Relaxed surfaces of Zr4ON3 (Cmmm)

Miller indices refer to the conventional cell with roughly a = 6.5 Å, b = 9.2 Å, c = 3.3 Å. A slab's termination, or an adsorbate's site, needn't be the most stable one. Unless it was free, the lattice is the bulk crystal's, which may come from another functional.

A (201) slab (12 N, 4 O and 16 Zr atoms), relaxed in r2SCAN:
32
Lattice="6.4953 0 0 -0.0051 6.4953 0 0 0 22.029" pbc="T T F"
N 2.415 2.417 7.336
N 5.67 2.44 7.525
N 2.436 5.672 7.525
Zr 0.879 0.879 7.65
Zr 3.992 0.885 7.684
Zr 0.882 3.993 7.684
Zr 3.95 3.953 7.677
O 5.677 5.682 7.668
Zr 2.431 2.433 9.719
N 0.822 0.823 9.812
N 4.057 0.778 9.85
Zr 5.709 2.384 9.888
N 0.775 4.058 9.85
O 4.091 4.094 9.937
Zr 2.379 5.711 9.888
Zr 5.721 5.725 9.943
Zr 0.77 0.77 12.086
Zr 4.111 0.784 12.141
O 2.4 2.402 12.092
Zr 0.781 4.112 12.141
N 5.715 2.438 12.179
N 2.433 5.717 12.179
N 5.668 5.673 12.217
Zr 4.059 4.062 12.31
Zr 5.609 2.502 14.345
Zr 2.498 5.611 14.345
O 0.813 0.814 14.361
Zr 2.54 2.542 14.352
Zr 5.612 5.616 14.379
N 4.054 0.823 14.504
N 0.82 4.055 14.504
N 4.076 4.079 14.692

A (201) slab with F added as an adsorbate (1 F, 12 N, 4 O and 16 Zr atoms), relaxed in r2SCAN with the first 16 atoms held:
33
Lattice="6.4953 0 0 -0.0051 6.4953 0 0 0 22.029" pbc="T T F"
N 2.415 2.417 6.086
N 5.67 2.44 6.275
N 2.436 5.672 6.275
Zr 0.879 0.879 6.4
Zr 3.992 0.885 6.434
Zr 0.882 3.993 6.434
Zr 3.95 3.953 6.427
O 5.677 5.682 6.418
Zr 2.431 2.433 8.469
N 0.822 0.823 8.562
N 4.057 0.778 8.6
Zr 5.709 2.384 8.638
N 0.775 4.058 8.6
Zr 2.379 5.711 8.638
O 4.091 4.094 8.687
Zr 5.721 5.725 8.693
Zr 0.774 0.775 10.838
Zr 4.101 0.782 10.888
N 5.695 2.436 10.926
Zr 0.779 4.102 10.888
N 2.431 5.697 10.926
N 5.696 5.7 10.937
O 2.427 2.429 10.956
Zr 4.106 4.109 11.021
O 0.841 0.842 13.095
Zr 5.625 2.515 13.087
Zr 2.51 5.627 13.087
Zr 5.609 5.613 13.101
N 4.055 0.837 13.195
N 0.834 4.056 13.195
Zr 2.498 2.5 13.421
N 4.049 4.053 13.369
F 2.279 2.28 15.339

A (201) slab with F added as an adsorbate (1 F, 12 N, 4 O and 16 Zr atoms), relaxed in r2SCAN with the first 16 atoms held:
33
Lattice="6.4953 0 0 -0.0051 6.4953 0 0 0 22.029" pbc="T T F"
N 2.415 2.417 6.086
N 5.67 2.44 6.275
N 2.436 5.672 6.275
Zr 0.879 0.879 6.4
Zr 3.992 0.885 6.434
Zr 0.882 3.993 6.434
Zr 3.95 3.953 6.427
O 5.677 5.682 6.418
Zr 2.431 2.433 8.469
N 0.822 0.823 8.562
N 4.057 0.778 8.6
Zr 5.709 2.384 8.638
N 0.775 4.058 8.6
Zr 2.379 5.711 8.638
O 4.091 4.094 8.687
Zr 5.721 5.725 8.693
Zr 0.776 0.782 10.814
Zr 4.135 0.789 10.876
O 2.412 2.412 10.853
Zr 0.756 4.124 10.915
N 2.442 5.725 10.903
N 5.721 2.449 11.006
N 5.684 5.696 11.043
Zr 4.083 4.084 11.074
O 0.959 0.86 12.951
N 3.945 0.859 13.086
Zr 2.547 2.591 13.096
Zr 2.502 5.634 13.067
Zr 5.638 2.457 13.225
N 0.818 4.085 13.277
Zr 5.617 5.706 13.27
N 4.128 4.11 13.473
F 5.833 0.809 14.84
